Relaxed surfaces of SBe4As2 (I-4m2)

Miller indices refer to the conventional cell with roughly a = 3.6 Å, c = 15.6 Å. A slab's termination, or an adsorbate's site, needn't be the most stable one. Unless it was free, the lattice is the bulk crystal's, which may come from another functional.

A (101) slab (8 As, 16 Be and 4 S atoms), relaxed in r2SCAN+rVV10 with the first 10 atoms held:
28
Lattice="3.6249 0 0 -1.8125 7.9474 0 0 0 27.3745" pbc="T T F"
Be 1.812 5.601 11.093
As 1.812 1.199 11.923
Be 0 2.527 12.234
S 1.812 6.294 13.116
Be 0 7.401 13.376
Be 1.812 2.114 13.999
As 0 3.441 14.31
Be 1.812 4.774 14.622
As 1.812 0.373 15.453
Be 0 1.7 15.764
As 0.001 5.111 6.967
Be 1.813 3.835 7.23
Be 1.813 5.977 7.977
As 1.813 1.988 8.279
Be 0.001 3.303 8.714
S 1.812 7.14 9.632
Be 1.812 0.332 9.812
Be 1.813 2.924 10.375
As 0 4.27 10.773
S 1.812 5.492 16.631
Be 0 6.61 16.967
Be 1.812 1.263 17.503
As -0.001 2.61 17.873
Be 1.812 3.966 18.119
Be -0.001 0.765 19.044
As -0.001 7.587 19.119
Be -0.001 5.547 19.875
S 1.811 4.604 20.092

A (116) slab (12 As, 24 Be and 6 S atoms), relaxed in r2SCAN+rVV10:
42
Lattice="5.1264 0 0 0 10.909 0 0 0 23.1865" pbc="T T F"
As 5.025 3.665 6.815
As 0.036 7.301 6.832
S 0.031 10.783 7.072
Be 1.055 5.508 7.29
Be 3.936 5.548 7.306
Be 4.307 1.651 7.455
Be 4.146 9.085 7.569
As 2.492 1.784 8.723
Be 1.306 10.748 8.713
Be 1.217 3.649 8.795
Be 3.806 3.66 8.779
As 2.492 5.526 8.946
Be 1.148 7.386 8.864
S 2.544 9.04 8.895
Be 3.804 8.995 10.629
As 5.098 10.882 10.627
Be 1.299 1.83 10.685
Be 3.785 1.829 10.66
As 5.079 3.683 10.688
S 5.084 7.293 10.68
Be 3.822 5.583 10.831
Be 1.259 7.201 12.356
Be 1.222 0.046 12.526
Be 3.862 0.045 12.501
S 2.52 5.491 12.506
As 2.515 9.101 12.499
As 2.534 1.902 12.559
Be 1.24 3.789 12.558
As 5.056 7.258 14.241
S 5.108 3.744 14.292
Be 3.711 5.398 14.323
Be 1.243 9.124 14.408
Be 3.78 9.135 14.391
As 5.055 0.091 14.463
Be 3.87 2.036 14.473
Be 1.583 3.699 15.617
Be 1.743 0.225 15.732
Be 1.373 7.236 15.88
Be 3.618 7.276 15.896
S 2.595 2.002 16.114
As 2.599 5.483 16.355
As 2.462 9.12 16.372

A (101) slab (8 As, 16 Be and 4 S atoms), relaxed in r2SCAN+rVV10 with the first 10 atoms held:
28
Lattice="3.6249 0 0 -1.8125 7.9474 0 0 0 27.1153" pbc="T T F"
Be 1.812 2.94 11.352
As 0 4.268 11.663
Be 1.812 5.601 11.975
As 1.812 1.199 12.805
Be 0 2.527 13.116
S 1.812 6.294 13.999
Be 0 7.401 14.258
Be 1.812 2.114 14.881
As 0 3.441 15.192
Be 1.812 4.774 15.504
S 1.812 7.877 6.968
Be 1.812 0.654 7.557
As 0 5.04 7.857
Be 1.812 3.961 8.146
Be 1.812 6.391 8.428
As 1.812 2.064 9.258
Be 0 3.387 9.554
S 1.812 7.105 10.471
Be 1.812 0.263 10.745
As 1.812 0.386 16.347
Be 0 1.699 16.681
S 1.812 5.473 17.469
Be 0 6.56 17.919
Be 1.812 3.688 18.434
Be 1.812 1.066 18.489
As 0 2.618 18.974
Be 0 0.592 19.901
As 0 7.381 19.987

A (103) slab (16 As, 32 Be and 8 S atoms), relaxed in r2SCAN+rVV10 with the first 20 atoms held:
56
Lattice="7.2499 0 0 -1.8125 9.4574 0 0 0 25.7436" pbc="T T F"
Be 0 6.371 11.301
Be 3.625 6.371 11.301
S 1.812 1.121 12.042
S 5.437 1.121 12.042
As 0 4.213 12
As 3.625 4.213 12
As 1.812 7.486 12.085
As 5.437 7.486 12.085
Be 0 2.051 12.696
Be 3.625 2.051 12.696
Be 1.812 5.329 12.784
Be 5.437 5.329 12.784
Be 0 8.606 12.872
Be 3.625 8.606 12.872
Be 0 4.286 14.267
Be 3.625 4.286 14.267
As 0 2.129 14.966
As 3.625 2.129 14.966
S 0 8.494 15.008
S 3.625 8.494 15.008
Be 1.817 1.284 8.031
Be 3.628 8.383 8.582
Be 0.001 8.274 8.744
As 0.048 0.143 8.831
As 3.582 0.138 8.831
S 5.429 3.11 9.032
As 0.007 6.181 8.991
As 3.624 6.286 8.968
S 1.814 3.047 9.064
Be -0.083 4.018 9.679
Be 3.703 4.053 9.66
Be 1.789 7.272 9.828
Be 5.465 7.272 9.824
Be 5.429 1.294 9.914
Be 1.812 1.18 10.094
As 1.808 5.382 15.063
As 5.439 5.377 15.057
Be 3.627 6.534 15.709
Be -1.806 9.431 15.731
Be 1.807 9.42 15.732
Be 1.823 3.215 15.789
Be 5.429 3.212 15.787
Be -0.007 6.531 15.806
Be 0.012 2.366 17.22
Be 3.631 2.136 17.281
S -0.03 6.345 17.89
S 3.639 6.433 17.879
Be 1.727 7.31 18.02
Be 5.519 7.416 18.035
As 0.002 0.099 18.065
Be 3.645 4.391 18.059
As 1.815 9.424 18.101
As 5.455 3.25 18.164
As 1.816 3.264 18.164
Be 1.86 1.103 18.388
Be 5.395 1.092 18.39

A (100) slab (12 As, 24 Be and 6 S atoms), relaxed in r2SCAN+rVV10 with the first 21 atoms held:
42
Lattice="3.6249 0 0 0 15.4759 0 0 0 24.7548" pbc="T T F"
S 0 0 10.565
Be 1.812 1.137 10.565
Be 1.812 3.869 10.565
As 0 5.233 10.565
Be 1.812 6.601 10.565
As 0 10.243 10.565
Be 1.812 11.607 10.565
As 1.812 2.505 12.377
Be 0 3.869 12.377
S 1.812 7.738 12.377
Be 0 8.875 12.377
Be 0 11.607 12.377
As 1.812 12.971 12.377
Be 0 14.339 12.377
S 0 0 14.19
Be 1.812 1.137 14.19
Be 1.812 3.869 14.19
As 0 5.233 14.19
Be 1.812 6.601 14.19
As 0 10.243 14.19
Be 1.812 11.607 14.19
S 0 15.418 7.024
Be 1.812 0.797 7.458
As 1.812 12.833 8.542
As 1.812 2.608 8.671
S 1.812 7.665 8.775
Be 0 14.305 8.764
Be 0 3.688 8.992
Be 0 11.851 9.047
Be 0 8.525 9.183
Be 0 13.934 15.501
As 1.812 2.449 16.032
Be 0 3.808 15.951
S 1.812 7.737 15.952
Be 0 8.88 16.147
Be 0 11.386 16.126
As 1.812 13.012 16.242
Be 1.812 6.229 17.302
Be 1.812 3.967 17.515
Be 1.812 11.261 17.615
As 0 10.157 17.967
As 0 5.145 18.072
